Relaxed structures: Fm-3m NaBr(100) on R-3m KErS2(10-14)

2 cells of NaBr(100) on 1 of KErS2(10-14), with [011] along [1-210]; the film is strained by +3.2% and −4.5% in the plane and +0.4% along its normal. The learned potential PET-MAD placed the film on the substrate, for up to three pairs of terminations. DFT then relaxed up to 6 Å on each side of the interface, with the rest of the substrate held and the rest of the film rigid, and the same atoms of each slab alone.

The interface (14 Br, 7 Er, 7 K, 14 Na and 14 S atoms), relaxed in r2SCAN+rVV10:
56
Lattice="3.9795 0 0 0 8.597 0 0 0 51.84" pbc="T T F"
K 0.006 6.032 6.656
S 1.993 8.497 6.652
Er 0 1.643 7.044
S 1.992 3.563 7.01
S 0.001 1.759 9.694
Er 1.989 3.681 9.762
K 1.992 7.913 9.763
S 0 5.531 9.939
S 1.99 3.672 12.544
K 0 1.228 12.73
Er 0 5.527 12.73
S 1.99 7.382 12.916
S 0 5.514 15.457
K 1.99 3.071 15.643
Er 1.99 7.369 15.643
S 0 0.627 15.829
S 1.99 7.356 18.369
Er 0 0.614 18.555
K 0 4.913 18.555
S 1.99 2.469 18.742
S 3.978 0.616 21.283
Er 1.988 2.459 21.491
K 1.989 6.773 21.459
S 3.978 4.316 21.63
S 1.987 2.518 24.252
Er 3.976 4.418 24.305
K 3.976 0.049 24.359
S 1.986 6.19 24.512
Na 1.983 2.143 27.238
Br 3.973 4.27 27.288
Na 1.983 6.494 27.291
Br 3.972 0.046 27.486
Br 1.978 2.203 30.303
Na 3.968 4.323 30.33
Br 1.978 6.457 30.296
Na 3.968 0.04 30.356
Br 3.965 0.032 33.276
Na 1.975 2.181 33.276
Br 3.965 4.331 33.276
Na 1.975 6.48 33.276
Na 3.965 0.032 36.232
Br 1.975 2.181 36.232
Na 3.965 4.331 36.232
Br 1.975 6.48 36.232
Br 3.965 0.032 39.188
Na 1.975 2.181 39.188
Br 3.965 4.331 39.188
Na 1.975 6.48 39.188
Br 1.977 2.179 42.125
Br 1.977 6.478 42.125
Na 3.975 0.035 42.165
Na 3.975 4.333 42.165
Na 1.981 2.179 45.028
Na 1.981 6.478 45.028
Br 3.969 0.028 45.162
Br 3.969 4.327 45.162

The strained slab of Fm-3m NaBr(100) alone (14 Br and 14 Na atoms), relaxed in r2SCAN+rVV10:
28
Lattice="3.9795 0 0 0 8.597 0 0 0 32" pbc="T T F"
Br 3.963 0.035 7.068
Br 3.968 4.336 7.081
Na 1.984 2.181 7.215
Na 1.978 6.488 7.209
Na 3.965 0.039 10.065
Br 1.964 2.189 10.107
Na 3.962 4.342 10.062
Br 1.978 6.491 10.107
Br 3.954 0.046 13.045
Na 1.964 2.195 13.045
Br 3.954 4.345 13.045
Na 1.964 6.494 13.045
Na 3.954 0.046 16.002
Br 1.964 2.195 16.002
Na 3.954 4.345 16.002
Br 1.964 6.494 16.002
Br 3.954 0.046 18.958
Na 1.964 2.195 18.958
Br 3.954 4.345 18.958
Na 1.964 6.494 18.958
Na 3.964 0.049 21.934
Br 1.966 2.193 21.895
Na 3.964 4.347 21.934
Br 1.966 6.492 21.895
Na 1.97 2.193 24.797
Na 1.97 6.492 24.797
Br 3.958 0.042 24.932
Br 3.958 4.341 24.932
